Relaxed point defects in Mn2AlSc3O8 (P4332)

Each is one defect in a periodic cell, named by the atoms that it adds and removes. Nearby atoms may have rearranged, and its site needn't be the most stable one. Unless it was free, the lattice is the bulk crystal's, which may come from another functional.

One O vacancy (Al8Mn16O63Sc24), relaxed in r2SCAN+U:
111
Lattice="-8.6803 -8.6803 0 0 8.6803 8.6803 -8.6803 0 -8.6803" pbc="T T T"
Mn -17.356 -8.675 -8.675
Mn -13.027 -4.352 -8.655
Mn -10.854 -2.176 -6.514
Mn -15.073 -6.392 -6.392
Sc -9.684 1.09 -5.501
Sc -11.821 -5.375 -5.438
Sc -14.118 -3.141 -5.375
Al -7.595 -1.079 -5.429
O -9.538 -1.013 -5.408
O -7.614 0.858 -5.362
O -12.037 -3.309 -5.213
Mn -17.336 -4.347 -4.352
Mn -13.032 -8.655 -4.347
O -7.677 -1.064 -3.49
O -11.989 -5.213 -3.357
O -9.652 0.965 -3.375
O -13.893 -3.357 -3.309
Al -11.95 -3.27 -3.27
Sc -9.775 -1.154 -3.331
Sc -7.532 1.017 -3.266
O -10.014 -3.244 -3.196
O -11.877 -1.334 -3.244
Sc -14.056 -5.438 -3.141
O -7.481 3.137 -3.117
O -5.453 1.156 -3.003
Mn -10.857 -6.514 -2.173
Mn -15.194 -2.173 -2.176
Mn -6.512 -2.171 -2.175
Mn -10.855 2.168 -2.171
O -11.925 -3.196 -1.334
O -9.892 -1.212 -1.212
Sc -12.011 -1.095 -1.154
Sc -3.321 -1.089 -1.152
O -7.366 1.103 -1.157
Sc -9.835 -3.331 -1.095
O -12.17 1.003 -1.064
O -3.49 1.01 -1.06
Al -14.109 1.085 -1.079
Al -5.43 1.076 -1.077
O -5.5 3.023 -1.094
Sc -9.832 5.359 -1.089
Sc -7.591 -5.501 -1.004
O -7.716 -3.375 -0.971
O -14.088 -0.858 -1.013
O -5.405 -0.855 -1.011
Sc -7.605 3.18 -1.008
O -7.71 5.304 -0.969
O -9.694 -5.408 -0.858
O -9.692 3.275 -0.855
Mn -8.688 -0.008 -0.008
Mn -4.335 4.344 0.015
O -14.042 1.066 0.858
O -5.353 1.067 0.852
O -9.744 -3.49 1.003
O -12.055 -0.971 0.965
O -3.376 -0.969 0.971
Sc -11.946 1.148 1.017
Sc -3.253 1.15 1.021
O -9.74 5.19 1.01
Al -9.759 -5.429 1.085
O -7.822 -5.362 1.066
Sc -7.664 -3.266 1.148
Sc -14.181 -1.004 1.09
Sc -5.5 -1.008 1.075
O -9.837 1.314 1.103
O -1.163 1.316 1.104
Al -9.758 3.25 1.076
O -7.829 3.327 1.067
O -5.543 -3.117 1.199
O -11.683 3.227 1.156
O -3.02 3.231 1.161
Sc -7.659 5.427 1.15
O -5.541 5.545 1.203
O -7.577 -1.157 1.314
O -7.577 7.517 1.316
Mn -10.851 -2.175 2.168
Mn -6.507 2.173 2.173
O -9.774 3.18 3.023
O -1.107 3.184 3.023
O -11.797 1.199 3.137
O -3.135 1.203 3.139
O -7.524 -3.003 3.227
O -5.657 -1.094 3.18
Sc -9.689 1.075 3.18
O -7.519 5.66 3.231
O -5.658 7.574 3.184
Al -7.604 -1.077 3.25
O -9.535 -1.011 3.275
O -7.614 0.852 3.327
Sc -3.185 3.321 3.259
Sc -5.422 5.495 3.321
O -5.307 3.373 3.373
O -3.327 5.402 3.488
Mn -4.337 0.015 4.345
Mn -8.666 4.345 4.344
O -7.67 -1.06 5.19
O -9.65 0.971 5.304
Sc -9.769 -1.152 5.359
Sc -7.53 1.021 5.427
O -3.278 3.488 5.353
O -5.192 5.353 5.402
Al -3.254 5.426 5.426
O -3.186 7.368 5.446
O -7.478 3.139 5.545
Sc -5.36 3.259 5.495
O -1.313 5.446 5.495
O -5.449 1.161 5.66
O -3.234 5.495 7.368
O -7.364 1.104 7.517
O -1.202 7.478 7.478
O -5.496 3.023 7.574
